Relaxed structures: P-3m1 Ta2C(01-11) on P63/mmc K3As(10-10)

7 cells of Ta2C(01-11) on 2 of K3As(10-10), with [1-213] along [1-210]; the film is strained by −1.3% and −2.9% in the plane and +1.6% along its normal. The learned potential PET-MAD placed the film on the substrate, for up to three pairs of terminations. DFT then relaxed up to 6 Å on each side of the interface, with the rest of the substrate held and the rest of the film rigid, and the same atoms of each slab alone.

The interface (20 As, 35 C, 60 K and 70 Ta atoms), relaxed in r2SCAN+rVV10:
185
Lattice="5.7547 0 0 0 20.34 0 0 0 50.4" pbc="T T F"
K 2.877 7.632 6.983
K 2.877 17.802 6.983
K 5.749 0.759 8.584
K 5.747 4.322 8.58
K 5.749 10.929 8.584
K 5.747 14.492 8.58
As 5.746 7.625 8.803
As 5.746 17.795 8.803
As 2.869 2.536 10.202
As 2.869 12.706 10.202
K 2.866 5.908 10.365
K 2.871 9.344 10.372
K 2.866 16.078 10.365
K 2.871 19.514 10.372
K 5.75 2.539 11.918
K 5.75 12.709 11.918
K 5.752 7.619 12.072
K 5.752 17.789 12.072
K 2.877 0.833 13.652
K 2.877 4.252 13.652
As 2.877 7.628 13.652
K 2.877 11.003 13.652
K 2.877 14.422 13.652
As 2.877 17.797 13.652
As 0 2.543 15.313
K 0 5.918 15.313
K 0 9.337 15.313
As 0 12.713 15.313
K 0 16.088 15.313
K 0 19.507 15.313
K 2.877 2.543 16.974
K 2.877 7.628 16.974
K 2.877 12.713 16.974
K 2.877 17.797 16.974
K 0 0.833 18.636
K 0 4.252 18.636
As 0 7.628 18.636
K 0 11.003 18.636
K 0 14.422 18.636
As 0 17.797 18.636
As 2.877 2.543 20.297
K 2.877 5.918 20.297
K 2.877 9.337 20.297
As 2.877 12.713 20.297
K 2.877 16.088 20.297
K 2.877 19.507 20.297
K 0 2.543 21.958
K 0 7.628 21.958
K 0 12.713 21.958
K 0 17.797 21.958
K 2.877 0.833 23.619
K 2.877 4.252 23.619
As 2.877 7.628 23.619
K 2.877 11.003 23.619
K 2.877 14.422 23.619
As 2.877 17.797 23.619
As 0 2.543 25.281
K 0 5.918 25.281
K 0 9.337 25.281
As 0 12.713 25.281
K 0 16.088 25.281
K 0 19.507 25.281
K 2.922 13.226 26.846
K 2.776 8.044 26.921
K 3.143 17.74 27.097
K 2.068 1.135 27.185
K 3.919 4.393 27.575
As 5.6 7.314 28.347
K 0.25 11.052 28.409
As 0.442 18.658 28.617
K 4.703 1.102 29.648
K 0.538 15.544 30.118
K 2.638 6.92 30.304
K 3.595 17.785 30.671
K 0.152 4.771 30.849
K 3.433 13.091 30.917
K 1.626 0.186 31.136
K 5.227 9.044 31.064
As 2.975 3.32 31.651
As 0.513 12.042 31.725
Ta 4.436 2.153 33.572
Ta 3.595 5.077 33.603
Ta 1.977 10.867 33.606
Ta 1.131 13.807 33.618
C 0.523 1.093 33.696
C 5.472 4.032 33.749
C 4.628 6.919 33.663
C 3.813 9.809 33.71
C 2.159 15.649 33.661
Ta 0.298 16.693 33.737
C 1.32 18.548 33.701
Ta 5.217 19.596 33.75
Ta 2.766 7.964 33.781
C 3.01 12.751 33.758
Ta 1.525 2.951 33.99
Ta 4.819 11.669 34.013
Ta 2.369 0.038 34.107
Ta 0.712 5.893 34.079
Ta 5.657 8.753 34.108
Ta 3.996 14.62 34.065
Ta 3.168 17.495 34.062
Ta 0.279 1.063 36.006
Ta 5.208 3.945 35.996
Ta 4.394 6.851 36.019
Ta 3.57 9.778 36.017
Ta 2.743 12.668 36.003
Ta 1.926 15.573 36.011
Ta 1.106 18.485 36.03
C 2.161 0.008 36.219
C 1.346 2.917 36.168
C 0.515 5.809 36.206
C 5.448 8.72 36.222
C 4.633 11.634 36.18
C 3.804 14.532 36.198
C 2.981 17.437 36.204
Ta 3.229 1.875 36.381
Ta 2.405 4.769 36.381
Ta 1.583 7.676 36.418
Ta 0.765 10.59 36.388
Ta 5.692 13.491 36.385
Ta 4.868 16.398 36.4
Ta 4.053 19.299 36.411
Ta 1.091 2.85 38.367
Ta 0.268 5.755 38.367
Ta 5.201 8.661 38.367
Ta 4.379 11.567 38.367
Ta 3.557 14.473 38.367
Ta 2.735 17.378 38.367
Ta 1.913 20.284 38.367
C 2.979 1.796 38.583
C 2.156 4.701 38.583
C 1.334 7.607 38.583
C 0.512 10.513 38.583
C 5.445 13.418 38.583
C 4.623 16.324 38.583
C 3.801 19.23 38.583
Ta 4.868 0.742 38.799
Ta 4.045 3.648 38.799
Ta 3.223 6.554 38.799
Ta 2.401 9.459 38.799
Ta 1.579 12.365 38.799
Ta 0.757 15.271 38.799
Ta 5.69 18.177 38.799
Ta 2.725 1.718 40.785
Ta 1.903 4.624 40.785
Ta 1.081 7.53 40.785
Ta 0.258 10.436 40.785
Ta 5.191 13.341 40.785
Ta 4.369 16.247 40.785
Ta 3.547 19.153 40.785
C 4.604 0.674 40.987
C 3.782 3.58 40.987
C 2.96 6.486 40.987
C 2.138 9.391 40.987
C 1.316 12.297 40.987
C 0.494 15.203 40.987
C 5.426 18.108 40.987
Ta 5.662 2.534 41.129
Ta 4.84 5.44 41.129
Ta 4.018 8.346 41.129
Ta 3.196 11.251 41.129
Ta 2.374 14.157 41.129
Ta 1.552 17.063 41.129
Ta 0.73 19.968 41.129
Ta 4.451 0.631 43.117
Ta 3.629 3.536 43.117
Ta 2.807 6.442 43.117
Ta 1.985 9.348 43.117
Ta 1.163 12.254 43.117
Ta 0.341 15.159 43.117
Ta 5.273 18.065 43.117
Ta 1.527 1.423 43.413
C 5.471 2.484 43.437
Ta 0.705 4.329 43.413
C 4.649 5.39 43.437
Ta 5.638 7.234 43.413
C 3.827 8.295 43.437
Ta 4.816 10.14 43.413
C 3.005 11.201 43.437
Ta 3.994 13.046 43.413
C 2.183 14.107 43.437
Ta 3.171 15.952 43.413
C 1.361 17.012 43.437
Ta 2.349 18.857 43.413
C 0.538 19.918 43.437

The strained slab of P-3m1 Ta2C(01-11) alone (35 C and 70 Ta atoms), relaxed in r2SCAN+rVV10:
105
Lattice="5.7547 0 0 0 20.34 0 0 0 23.04" pbc="T T F"
C 0.506 1.126 6.615
C 5.439 4.032 6.615
C 4.617 6.938 6.615
C 3.795 9.843 6.615
C 2.973 12.749 6.615
C 2.151 15.655 6.615
C 1.329 18.561 6.615
Ta 4.411 2.179 6.665
Ta 3.589 5.085 6.665
Ta 2.767 7.991 6.665
Ta 1.945 10.896 6.665
Ta 1.123 13.802 6.665
Ta 0.301 16.708 6.665
Ta 5.234 19.614 6.665
Ta 2.335 0.07 6.979
Ta 1.513 2.975 6.979
Ta 0.691 5.881 6.979
Ta 5.623 8.787 6.979
Ta 4.801 11.693 6.979
Ta 3.979 14.598 6.979
Ta 3.157 17.504 6.979
Ta 0.272 1.065 8.948
Ta 5.204 3.971 8.948
Ta 4.382 6.877 8.948
Ta 3.56 9.783 8.948
Ta 2.738 12.688 8.948
Ta 1.916 15.594 8.948
Ta 1.094 18.5 8.948
C 2.153 0.021 9.132
C 1.331 2.927 9.132
C 0.508 5.833 9.132
C 5.441 8.738 9.132
C 4.619 11.644 9.132
C 3.797 14.55 9.132
C 2.975 17.456 9.132
Ta 3.212 1.883 9.336
Ta 2.39 4.789 9.336
Ta 1.568 7.695 9.336
Ta 0.746 10.601 9.336
Ta 5.679 13.506 9.336
Ta 4.857 16.412 9.336
Ta 4.035 19.318 9.336
Ta 1.076 2.866 11.302
Ta 0.254 5.771 11.302
Ta 5.186 8.677 11.302
Ta 4.364 11.583 11.302
Ta 3.542 14.489 11.302
Ta 2.72 17.394 11.302
Ta 1.898 20.3 11.302
C 2.964 1.812 11.519
C 2.142 4.717 11.519
C 1.32 7.623 11.519
C 0.498 10.529 11.519
C 5.43 13.434 11.519
C 4.608 16.34 11.519
C 3.786 19.246 11.519
Ta 4.853 0.758 11.735
Ta 4.031 3.664 11.735
Ta 3.209 6.57 11.735
Ta 2.387 9.475 11.735
Ta 1.565 12.381 11.735
Ta 0.742 15.287 11.735
Ta 5.675 18.193 11.735
Ta 2.71 1.734 13.721
Ta 1.888 4.64 13.721
Ta 1.066 7.546 13.721
Ta 0.244 10.452 13.721
Ta 5.176 13.357 13.721
Ta 4.354 16.263 13.721
Ta 3.532 19.169 13.721
C 4.59 0.69 13.923
C 3.768 3.596 13.923
C 2.946 6.502 13.923
C 2.123 9.407 13.923
C 1.301 12.313 13.923
C 0.479 15.219 13.923
C 5.412 18.125 13.923
Ta 5.647 2.55 14.064
Ta 4.825 5.456 14.064
Ta 4.003 8.362 14.064
Ta 3.181 11.267 14.064
Ta 2.359 14.173 14.064
Ta 1.537 17.079 14.064
Ta 0.715 19.985 14.064
Ta 4.436 0.647 16.052
Ta 3.614 3.552 16.052
Ta 2.792 6.458 16.052
Ta 1.97 9.364 16.052
Ta 1.148 12.27 16.052
Ta 0.326 15.175 16.052
Ta 5.259 18.081 16.052
Ta 1.512 1.439 16.349
Ta 0.69 4.345 16.349
Ta 5.623 7.251 16.349
Ta 4.801 10.156 16.349
Ta 3.979 13.062 16.349
Ta 3.157 15.968 16.349
Ta 2.335 18.873 16.349
C 5.456 2.5 16.373
C 4.634 5.406 16.373
C 3.812 8.312 16.373
C 2.99 11.217 16.373
C 2.168 14.123 16.373
C 1.346 17.029 16.373
C 0.524 19.934 16.373
